Relaxed structures from a DFT study of AlH3F adsorbed on Al/Ir-terminated IrAl(110)

They can include metastable forms and reference structures, such as a clean host or a free molecule. Learned potentials proposed many of the starting structures, and made any amorphous part.

A slab (Al33FH3Ir32), relaxed in rev-vdW-DF2 with the first 32 atoms held:
69
Lattice="10.4141 0 0 -3.4714 9.8185 0 0 0 22.5" pbc="T T F"
Ir 0.868 1.227 6
Al 3.471 1.227 6
Ir 6.075 1.227 6
Al 8.678 1.227 6
Al 0 3.682 6
Ir 2.603 3.682 6
Al 5.207 3.682 6
Ir 7.81 3.682 6
Ir -0.868 6.136 6
Al 1.736 6.136 6
Ir 4.339 6.136 6
Al 6.943 6.136 6
Al -1.736 8.591 6
Ir 0.868 8.591 6
Al 3.471 8.591 6
Ir 6.075 8.591 6
Al 0 0 8.126
Ir 2.603 0 8.126
Al 5.207 0 8.126
Ir 7.81 0 8.126
Ir -0.868 2.455 8.126
Al 1.736 2.455 8.126
Ir 4.339 2.455 8.126
Al 6.943 2.455 8.126
Al -1.736 4.909 8.126
Ir 0.868 4.909 8.126
Al 3.471 4.909 8.126
Ir 6.075 4.909 8.126
Ir -2.603 7.364 8.126
Al 0 7.364 8.126
Ir 2.603 7.364 8.126
Al 5.207 7.364 8.126
Ir 0.861 1.23 10.194
Al 3.467 1.225 10.249
Ir 6.075 1.227 10.193
Ir 2.571 3.712 10.232
Ir 7.811 3.681 10.193
Ir -0.831 6.11 10.22
Al 6.944 6.141 10.249
Ir 4.3 6.157 10.232
Ir 0.905 8.565 10.22
Ir 6.07 8.596 10.194
Al 8.675 1.23 10.256
Al -0.014 3.665 10.279
Al 5.197 3.689 10.275
Al 1.742 6.132 10.307
Al -1.733 8.589 10.271
Al 3.483 8.61 10.279
Ir 2.597 0.028 12.264
Ir 7.825 0.042 12.274
Ir 4.316 2.431 12.255
Ir 9.511 2.427 12.274
Ir 6.089 4.939 12.254
Ir 7.783 7.361 12.265
Ir 0.797 4.912 12.441
Al -0.074 7.416 12.449
Ir 2.576 7.431 12.44
Al 5.194 0.035 12.517
Al 1.722 2.449 12.47
Al 6.909 2.479 12.523
Al 8.642 4.91 12.516
Al 5.209 7.378 12.469
Al -3.462 9.812 12.537
Al 3.573 4.837 12.683
H 0.757 4.429 14.011
H 3.034 7.622 14.006
Al 1.833 6.07 14.461
F 3.312 5.024 14.569
H 1.278 6.462 15.882

A slab (Al33FH3Ir32), relaxed in rev-vdW-DF2 with the first 32 atoms held:
69
Lattice="10.4141 0 0 -3.4714 9.8185 0 0 0 22.5" pbc="T T F"
Ir 0.868 1.227 6
Al 3.471 1.227 6
Ir 6.075 1.227 6
Al 8.678 1.227 6
Al 0 3.682 6
Ir 2.603 3.682 6
Al 5.207 3.682 6
Ir 7.81 3.682 6
Ir -0.868 6.136 6
Al 1.736 6.136 6
Ir 4.339 6.136 6
Al 6.943 6.136 6
Al -1.736 8.591 6
Ir 0.868 8.591 6
Al 3.471 8.591 6
Ir 6.075 8.591 6
Al 0 0 8.126
Ir 2.603 0 8.126
Al 5.207 0 8.126
Ir 7.81 0 8.126
Ir -0.868 2.455 8.126
Al 1.736 2.455 8.126
Ir 4.339 2.455 8.126
Al 6.943 2.455 8.126
Al -1.736 4.909 8.126
Ir 0.868 4.909 8.126
Al 3.471 4.909 8.126
Ir 6.075 4.909 8.126
Ir -2.603 7.364 8.126
Al 0 7.364 8.126
Ir 2.603 7.364 8.126
Al 5.207 7.364 8.126
Ir 0.867 1.228 10.194
Ir 6.044 1.258 10.235
Al 0.002 3.688 10.249
Ir 2.639 3.656 10.222
Ir 7.771 3.701 10.235
Ir -0.874 6.142 10.194
Ir 4.376 6.112 10.222
Ir 0.86 8.595 10.194
Al 3.467 8.587 10.249
Ir 6.074 8.592 10.194
Al 3.455 1.21 10.273
Al 8.673 1.231 10.274
Al 5.21 3.68 10.303
Al 1.74 6.134 10.271
Al 6.953 6.157 10.273
Al -1.741 8.595 10.256
Ir -0.853 2.489 12.255
Ir 0.838 4.912 12.266
Ir -2.594 7.406 12.272
Ir 2.591 7.391 12.266
Ir -0.905 9.796 12.272
Ir 4.312 9.793 12.255
Ir 4.25 2.467 12.428
Ir 6.034 4.989 12.428
Al 10.379 0.025 12.517
Al 1.692 2.462 12.53
Al -1.736 4.927 12.467
Al 3.393 4.965 12.476
Al 0.003 7.361 12.537
Al 5.186 7.403 12.53
Al 1.719 9.813 12.466
Al 7.043 2.384 12.628
H 4.304 1.915 13.978
H 6.57 5.123 13.979
H 6.826 2.537 14.433
Al 5.433 3.522 14.383
F 4.88 3.914 15.899
